Relaxed structures from a DFT study of these cases:
- Hf in place of one Nb atom 0.7 Å below the Si-terminated NbSi2(10-12) surface
- Hf in place of one Nb atom 1.2 Å below the Si-terminated NbSi2(10-12) surface
- Hf in place of one Nb atom 3.3 Å below the Si-terminated NbSi2(10-12) surface
- Hf in place of one Nb atom 4.1 Å below the Si-terminated NbSi2(10-12) surface

They can include metastable forms, forms that only their symmetry keeps from distorting, and reference structures, such as a clean host or a free molecule. Many lattices were held, and may come from another functional. Learned potentials proposed many of the starting structures, and made any amorphous part.

A slab (1 Hf, 23 Nb and 52 Si atoms), relaxed in rev-vdW-DF2 with the first 24 atoms held:
76
Lattice="9.6135 0 0 0 10.6258 0 0 0 23.9" pbc="T T F"
Si 1.15 6.619 5.537
Si 5.957 6.619 5.537
Si 3.553 10.208 5.5
Si 8.36 10.208 5.5
Si 2.403 2.51 5.987
Si 7.21 2.51 5.987
Si 3.657 5.579 6.362
Si 8.464 5.579 6.362
Nb 1.202 9.098 6.381
Nb 6.008 9.098 6.381
Nb 0 1.47 6.812
Nb 4.807 1.47 6.812
Nb 1.202 4.468 7.243
Nb 6.008 4.468 7.243
Si 3.657 7.987 7.262
Si 8.464 7.987 7.262
Si 2.403 0.43 7.637
Si 7.21 0.43 7.637
Si 3.553 3.358 8.124
Si 8.36 3.358 8.124
Si 1.15 6.947 8.087
Si 5.957 6.947 8.087
Si 0 9.874 8.573
Si 4.807 9.874 8.573
Si 1.253 2.304 8.929
Si 6.058 2.304 8.93
Nb 3.592 5.832 8.978
Nb 8.397 5.832 8.974
Nb 2.392 8.821 9.412
Nb 7.199 8.821 9.414
Nb 3.599 1.2 9.835
Nb 8.406 1.197 9.831
Si 1.25 4.714 9.831
Si 6.046 4.715 9.833
Si 4.792 7.796 10.225
Si 9.604 7.794 10.218
Si 1.136 0.09 10.722
Si 5.942 0.091 10.723
Si 3.554 3.695 10.701
Si 8.366 3.692 10.691
Si 2.394 6.618 11.169
Si 7.195 6.619 11.156
Nb 1.204 2.578 11.545
Nb 6.017 2.581 11.548
Si 3.652 9.688 11.558
Si 8.459 9.688 11.559
Nb 0.009 5.604 11.977
Nb 4.812 5.602 11.999
Si 3.666 1.482 12.435
Si 8.468 1.467 12.427
Nb 1.179 8.565 12.408
Nb 5.987 8.574 12.405
Si 2.387 4.537 12.83
Si 7.203 4.555 12.791
Si 1.175 0.393 13.342
Si 3.542 7.472 13.314
Si 8.329 7.457 13.275
Si 5.989 0.387 13.355
Si 9.601 3.334 13.762
Si 4.81 3.362 13.757
Nb 3.571 9.945 14.129
Nb 8.381 9.92 14.138
Si 1.168 6.456 14.31
Si 6.005 6.483 14.312
Nb 2.39 2.345 14.508
Nb 7.217 2.348 14.494
Nb 8.403 5.292 14.935
Si 1.195 8.932 15.03
Si 5.993 8.949 15.021
Hf 3.589 5.288 15.117
Si 0.042 1.337 15.296
Si 4.838 1.377 15.292
Si 1.082 4.319 15.724
Si 6.023 4.336 15.722
Si 8.681 7.729 15.671
Si 3.81 7.843 15.735

A slab (1 Hf, 23 Nb and 52 Si atoms), relaxed in rev-vdW-DF2 with the first 24 atoms held:
76
Lattice="9.6135 0 0 0 10.6258 0 0 0 23.9" pbc="T T F"
Si 1.15 6.619 5.537
Si 5.957 6.619 5.537
Si 3.553 10.208 5.5
Si 8.36 10.208 5.5
Si 2.403 2.51 5.987
Si 7.21 2.51 5.987
Si 3.657 5.579 6.362
Si 8.464 5.579 6.362
Nb 1.202 9.098 6.381
Nb 6.008 9.098 6.381
Nb 0 1.47 6.812
Nb 4.807 1.47 6.812
Nb 1.202 4.468 7.243
Nb 6.008 4.468 7.243
Si 3.657 7.987 7.262
Si 8.464 7.987 7.262
Si 2.403 0.43 7.637
Si 7.21 0.43 7.637
Si 3.553 3.358 8.124
Si 8.36 3.358 8.124
Si 1.15 6.947 8.087
Si 5.957 6.947 8.087
Si 0 9.874 8.573
Si 4.807 9.874 8.573
Si 1.25 2.303 8.937
Si 6.057 2.306 8.929
Nb 3.593 5.833 8.975
Nb 8.402 5.831 8.975
Nb 2.39 8.822 9.411
Nb 7.197 8.824 9.41
Nb 3.601 1.2 9.834
Nb 8.406 1.199 9.834
Si 1.244 4.712 9.831
Si 6.052 4.716 9.825
Si 4.793 7.795 10.222
Si 9.603 7.797 10.221
Si 1.136 0.092 10.729
Si 5.941 0.092 10.711
Si 3.551 3.691 10.703
Si 8.366 3.69 10.698
Si 2.385 6.614 11.159
Si 7.191 6.621 11.153
Nb 6.007 2.582 11.545
Nb 1.207 2.583 11.561
Si 3.65 9.693 11.555
Si 8.461 9.693 11.556
Nb 0 5.603 11.972
Nb 4.812 5.603 11.969
Si 3.642 1.485 12.443
Si 8.472 1.485 12.433
Nb 1.176 8.572 12.411
Nb 5.985 8.568 12.413
Si 2.386 4.565 12.811
Si 7.197 4.55 12.799
Si 5.992 0.403 13.289
Si 3.523 7.446 13.284
Si 8.328 7.456 13.275
Si 1.175 0.389 13.353
Si 0.012 3.332 13.83
Si 4.822 3.328 13.802
Nb 3.579 9.92 14.125
Nb 8.363 9.924 14.134
Si 1.179 6.475 14.283
Si 5.989 6.476 14.294
Nb 7.214 2.352 14.499
Hf 2.439 2.325 14.68
Nb 3.605 5.311 14.949
Nb 8.407 5.315 14.941
Si 1.213 8.956 15.043
Si 5.999 9.007 15.05
Si 4.974 1.209 15.338
Si 9.612 1.296 15.339
Si 5.984 4.4 15.694
Si 3.957 7.733 15.683
Si 8.708 7.752 15.667
Si 1.15 4.496 15.751

A slab (1 Hf, 23 Nb and 52 Si atoms), relaxed in rev-vdW-DF2 with the first 24 atoms held:
76
Lattice="9.6135 0 0 0 10.6258 0 0 0 23.9" pbc="T T F"
Si 1.15 6.619 5.537
Si 5.957 6.619 5.537
Si 3.553 10.208 5.5
Si 8.36 10.208 5.5
Si 2.403 2.51 5.987
Si 7.21 2.51 5.987
Si 3.657 5.579 6.362
Si 8.464 5.579 6.362
Nb 1.202 9.098 6.381
Nb 6.008 9.098 6.381
Nb 0 1.47 6.812
Nb 4.807 1.47 6.812
Nb 1.202 4.468 7.243
Nb 6.008 4.468 7.243
Si 3.657 7.987 7.262
Si 8.464 7.987 7.262
Si 2.403 0.43 7.637
Si 7.21 0.43 7.637
Si 3.553 3.358 8.124
Si 8.36 3.358 8.124
Si 1.15 6.947 8.087
Si 5.957 6.947 8.087
Si 0 9.874 8.573
Si 4.807 9.874 8.573
Si 1.251 2.306 8.928
Si 6.061 2.309 8.93
Nb 3.596 5.835 8.979
Nb 8.399 5.833 8.972
Nb 2.393 8.822 9.417
Nb 7.193 8.827 9.407
Nb 3.599 1.202 9.838
Nb 8.412 1.202 9.839
Si 1.25 4.721 9.824
Si 6.051 4.722 9.828
Si 4.791 7.799 10.224
Si 9.604 7.789 10.241
Si 1.136 0.086 10.712
Si 5.934 0.092 10.726
Si 3.564 3.691 10.691
Si 8.361 3.692 10.691
Si 2.382 6.63 11.148
Si 7.184 6.62 11.14
Nb 1.208 2.595 11.544
Nb 6.013 2.587 11.552
Si 3.652 9.694 11.568
Si 8.434 9.698 11.551
Nb 4.809 5.603 11.978
Nb 9.609 5.594 11.961
Si 3.684 1.475 12.448
Si 8.459 1.482 12.446
Nb 5.979 8.568 12.415
Hf 1.136 8.552 12.572
Si 2.413 4.529 12.805
Si 7.197 4.554 12.808
Si 5.986 0.407 13.334
Si 1.172 0.493 13.265
Si 3.523 7.443 13.34
Si 8.232 7.419 13.311
Si 4.818 3.335 13.798
Si 0.008 3.368 13.776
Nb 8.374 9.947 14.113
Si 1.258 6.337 14.248
Nb 3.592 9.944 14.155
Si 5.991 6.471 14.298
Nb 2.418 2.341 14.526
Nb 7.224 2.35 14.524
Nb 3.627 5.279 14.959
Nb 8.427 5.304 14.95
Si 6.056 9.009 15.066
Si 0.058 1.309 15.343
Si 4.898 1.331 15.329
Si 1.216 9.595 15.271
Si 9.245 7.784 15.501
Si 1.172 4.348 15.725
Si 6.014 4.401 15.698
Si 4.044 7.725 15.695

A slab (1 Hf, 23 Nb and 52 Si atoms), relaxed in rev-vdW-DF2 with the first 24 atoms held:
76
Lattice="9.6135 0 0 0 10.6258 0 0 0 23.9" pbc="T T F"
Si 1.15 6.619 5.537
Si 5.957 6.619 5.537
Si 3.553 10.208 5.5
Si 8.36 10.208 5.5
Si 2.403 2.51 5.987
Si 7.21 2.51 5.987
Si 3.657 5.579 6.362
Si 8.464 5.579 6.362
Nb 1.202 9.098 6.381
Nb 6.008 9.098 6.381
Nb 0 1.47 6.812
Nb 4.807 1.47 6.812
Nb 1.202 4.468 7.243
Nb 6.008 4.468 7.243
Si 3.657 7.987 7.262
Si 8.464 7.987 7.262
Si 2.403 0.43 7.637
Si 7.21 0.43 7.637
Si 3.553 3.358 8.124
Si 8.36 3.358 8.124
Si 1.15 6.947 8.087
Si 5.957 6.947 8.087
Si 0 9.874 8.573
Si 4.807 9.874 8.573
Si 1.25 2.302 8.934
Si 6.058 2.308 8.932
Nb 3.599 5.829 8.973
Nb 8.396 5.827 8.971
Nb 2.394 8.822 9.418
Nb 7.193 8.826 9.408
Nb 3.602 1.202 9.836
Nb 8.407 1.203 9.837
Si 1.243 4.713 9.829
Si 6.052 4.716 9.828
Si 4.795 7.797 10.224
Si 9.592 7.779 10.211
Si 1.128 0.1 10.716
Si 5.94 0.093 10.729
Si 3.553 3.688 10.701
Si 8.364 3.695 10.7
Si 2.4 6.604 11.141
Si 7.191 6.617 11.155
Nb 1.202 2.586 11.555
Nb 6.01 2.585 11.553
Si 3.666 9.7 11.559
Si 8.443 9.705 11.559
Nb 0.004 5.613 11.976
Nb 4.815 5.593 11.976
Si 3.66 1.477 12.446
Si 8.458 1.479 12.446
Nb 5.984 8.566 12.421
Hf 1.173 8.558 12.457
Si 2.385 4.547 12.814
Si 7.196 4.556 12.809
Si 5.987 0.393 13.346
Si 3.553 7.441 13.302
Si 8.296 7.437 13.305
Si 1.177 0.424 13.378
Si 4.802 3.344 13.79
Si 9.607 3.352 13.795
Nb 3.563 9.924 14.144
Nb 8.374 9.927 14.143
Si 1.18 6.46 14.342
Si 5.987 6.467 14.307
Nb 7.205 2.347 14.521
Nb 2.402 2.354 14.522
Nb 3.604 5.301 14.952
Nb 8.401 5.299 14.962
Si 1.214 8.983 15.137
Si 6.027 8.969 15.062
Si 0.032 1.348 15.321
Si 4.851 1.329 15.303
Si 1.163 4.39 15.711
Si 5.975 4.393 15.701
Si 3.951 7.732 15.691
Si 8.751 7.74 15.683

A slab (1 Hf, 23 Nb and 52 Si atoms), relaxed in rev-vdW-DF2 with the first 24 atoms held:
76
Lattice="9.6135 0 0 0 10.6258 0 0 0 23.9" pbc="T T F"
Si 1.15 6.619 5.537
Si 5.957 6.619 5.537
Si 3.553 10.208 5.5
Si 8.36 10.208 5.5
Si 2.403 2.51 5.987
Si 7.21 2.51 5.987
Si 3.657 5.579 6.362
Si 8.464 5.579 6.362
Nb 1.202 9.098 6.381
Nb 6.008 9.098 6.381
Nb 0 1.47 6.812
Nb 4.807 1.47 6.812
Nb 1.202 4.468 7.243
Nb 6.008 4.468 7.243
Si 3.657 7.987 7.262
Si 8.464 7.987 7.262
Si 2.403 0.43 7.637
Si 7.21 0.43 7.637
Si 3.553 3.358 8.124
Si 8.36 3.358 8.124
Si 1.15 6.947 8.087
Si 5.957 6.947 8.087
Si 0 9.874 8.573
Si 4.807 9.874 8.573
Si 1.235 2.295 8.918
Si 6.055 2.304 8.937
Nb 3.596 5.831 8.976
Nb 8.398 5.834 8.975
Nb 2.396 8.814 9.411
Nb 7.197 8.818 9.414
Nb 3.596 1.191 9.845
Nb 8.408 1.199 9.845
Si 1.252 4.723 9.826
Si 6.052 4.712 9.834
Si 4.795 7.798 10.227
Si 9.603 7.793 10.223
Si 1.139 0.057 10.71
Si 5.941 0.088 10.733
Si 3.568 3.703 10.698
Si 8.337 3.705 10.69
Si 2.388 6.621 11.159
Si 7.193 6.615 11.16
Hf 1.21 2.572 11.574
Nb 6.011 2.579 11.565
Si 3.648 9.689 11.57
Si 8.45 9.684 11.565
Nb 0.005 5.601 11.984
Nb 4.817 5.614 11.985
Nb 1.174 8.563 12.421
Nb 5.985 8.563 12.419
Si 3.69 1.462 12.463
Si 8.441 1.463 12.457
Si 2.403 4.577 12.837
Si 7.195 4.553 12.82
Si 8.334 7.449 13.288
Si 3.529 7.455 13.292
Si 1.184 0.368 13.389
Si 5.987 0.385 13.357
Si 4.801 3.351 13.799
Si 9.596 3.362 13.838
Nb 8.376 9.92 14.142
Nb 3.576 9.918 14.153
Si 1.183 6.469 14.309
Si 5.991 6.473 14.315
Nb 2.398 2.35 14.521
Nb 7.201 2.344 14.534
Nb 3.608 5.312 14.973
Nb 8.407 5.316 14.969
Si 1.215 8.945 15.056
Si 6.02 8.95 15.054
Si 0.027 1.328 15.318
Si 4.839 1.337 15.306
Si 1.18 4.416 15.728
Si 5.98 4.393 15.71
Si 3.914 7.743 15.69
Si 8.71 7.751 15.687
